Relaxed crystal structures

Cd2O(O2) (R-3m), relaxed in r2SCAN:
{"group": "R-3m", "cell": {"a": 3.44, "c": 19.071}, "sites": [["Cd", "6c", 0, 0, 0.264], ["O", "3a", 0, 0, 0], ["O", "6c", 0, 0, 0.4614]]}

Cd2O(O2) (P21/c), relaxed in r2SCAN:
{"group": "P2_1/c", "cell": {"a": 5.127, "b": 5.077, "c": 5.107, "beta": 87.36}, "sites": [["Cd", "2a", 0, 0, 0], ["Cd", "2d", 0.5, 0, 0.5], ["O", "2c", 0, 0, 0.5], ["O", "4e", 0.4161, 0.42, 0.4195]]}

Cd2BeO3 (Cmc21), relaxed in r2SCAN:
{"group": "Cmc2_1", "cell": {"a": 10.065, "b": 5.78, "c": 4.972}, "sites": [["Cd", "8b", 0.1554, 0.314, 0.02], ["Be", "4a", 0, 0.8484, 0.0404], ["O", "8b", 0.1367, 0.3064, 0.4747], ["O", "4a", 0, 0.0873, 0.8638]]}

Cd3BeO4 (P-43n), relaxed in r2SCAN:
{"group": "P-43n", "cell": {"a": 5.807}, "sites": [["Cd", "6d", 0.25, 0, 0.5], ["Be", "2a", 0, 0, 0], ["O", "8e", 0.1647, 0.1647, 0.1647]]}

Cd2BeO3 (Cmcm), relaxed in r2SCAN:
{"group": "Cmcm", "cell": {"a": 10.143, "b": 5.897, "c": 5.011}, "sites": [["Cd", "8g", 0.1611, 0.3265, 0.25], ["Be", "4c", 0, 0.8415, 0.25], ["O", "8g", 0.1353, 0.6977, 0.25], ["O", "4c", 0, 0.1021, 0.25]]}

Cd5Be2O7 (Cc), relaxed in r2SCAN:
{"group": "Cc", "cell": {"a": 14.188, "b": 5.811, "c": 8.631, "beta": 94.53}, "sites": [["Cd", "4a", 0.857, 0.34, 0.286], ["Cd", "4a", 0.7058, 0.3292, 0.5725], ["Cd", "4a", 0.5702, 0.3321, 0.8878], ["Cd", "4a", 0.4187, 0.344, 0.1599], ["Cd", "4a", 0.1383, 0.3742, 0.7317], ["Be", "4a", -0.0112, 0.3235, 0.0125], ["Be", "4a", 0.2912, 0.3258, 0.4464], ["O", "4a", 0.0737, 0.299, 0.1531], ["O", "4a", 0.9664, 0.3972, 0.4829], ["O", "4a", 0.8033, 0.3082, 0.7827], ["O", "4a", 0.7035, 0.2956, 0.0379], ["O", "4a", 0.53, 0.3049, 0.3564], ["O", "4a", 0.3917, 0.3102, 0.5625], ["O", "4a", 0.2638, 0.4005, 0.9048]]}

Cd3BeO4 (Pnma), relaxed in r2SCAN:
{"group": "Pnma", "cell": {"a": 11.843, "b": 6.694, "c": 5.373}, "sites": [["Cd", "8d", 0.1634, 0.4941, 0.2766], ["Cd", "4c", 0.4261, 0.75, 0.238], ["Be", "4c", 0.4097, 0.25, 0.2893], ["O", "8d", 0.3418, 0.0432, 0.1949], ["O", "4c", 0.0417, 0.25, 0.3123], ["O", "4c", 0.0905, 0.75, 0.0939]]}

Cd3BeO4 (P213), no spin, relaxed in r2SCAN:
{"group": "P2_13", "cell": {"a": 7.244}, "sites": [["Cd", "4a", 0.7132, 0.7132, 0.7132], ["Cd", "4a", 0.2376, 0.2376, 0.2376], ["Cd", "4a", 0.4665, 0.4665, 0.4665], ["Be", "4a", 0.0045, 0.0045, 0.0045], ["O", "4a", 0.8798, 0.8798, 0.8798], ["O", "12b", 0.9691, 0.2265, 0.9588]]}

CdBeO2 (I-42d), relaxed in r2SCAN:
{"group": "I-42d", "cell": {"a": 4.648, "c": 7.668}, "sites": [["Cd", "4b", 0, 0, 0.5], ["Be", "4a", 0, 0, 0], ["O", "8d", 0.1504, 0.25, 0.125]]}

Cd5Be2O7 (C2), relaxed in r2SCAN:
{"group": "C2", "cell": {"a": 10.21, "b": 4.853, "c": 7.281, "beta": 100.9}, "sites": [["Cd", "2a", 0, 0, 0], ["Cd", "4c", 0.2954, -0.0023, 0.8653], ["Cd", "4c", 0.8646, 0.0027, 0.5551], ["Be", "4c", 0.5707, 0.0014, 0.6989], ["O", "4c", 0.1275, 0.2791, 0.8715], ["O", "4c", 0.4586, 0.2044, 0.7676], ["O", "4c", 0.6991, 0.1884, 0.6623], ["O", "2b", 0, 0.3367, 0.5]]}

Cd8Be3O11 (Cc), relaxed in r2SCAN:
{"group": "Cc", "cell": {"a": 25.316, "b": 5.826, "c": 8.607, "beta": 117.12}, "sites": [["Cd", "4a", 0.909, 0.3479, 0.182], ["Cd", "4a", 0.8102, 0.3378, 0.3506], ["Cd", "4a", 0.7203, 0.3168, 0.5558], ["Cd", "4a", 0.632, 0.3192, 0.7361], ["Cd", "4a", 0.5389, 0.3449, 0.9227], ["Cd", "4a", 0.4411, 0.3511, 0.0827], ["Cd", "4a", 0.2721, 0.3574, 0.4761], ["Cd", "4a", 0.0786, 0.3665, 0.8069], ["Be", "4a", -0.0107, 0.3248, -0.0059], ["Be", "4a", 0.3637, 0.3227, 0.2862], ["Be", "4a", 0.1763, 0.324, 0.648], ["O", "4a", 0.0439, 0.2925, 0.1948], ["O", "4a", 0.9773, 0.3935, 0.4566], ["O", "4a", 0.871, 0.3095, 0.6306], ["O", "4a", 0.8058, 0.2932, 0.8044], ["O", "4a", 0.6992, 0.3133, 0.0151], ["O", "4a", 0.6215, 0.3148, 0.1645], ["O", "4a", 0.5105, 0.3003, 0.3577], ["O", "4a", 0.4267, 0.2991, 0.4755], ["O", "4a", 0.3507, 0.3974, 0.7351], ["O", "4a", 0.2323, 0.3263, 0.8419], ["O", "4a", 0.1545, 0.412, 0.0737]]}
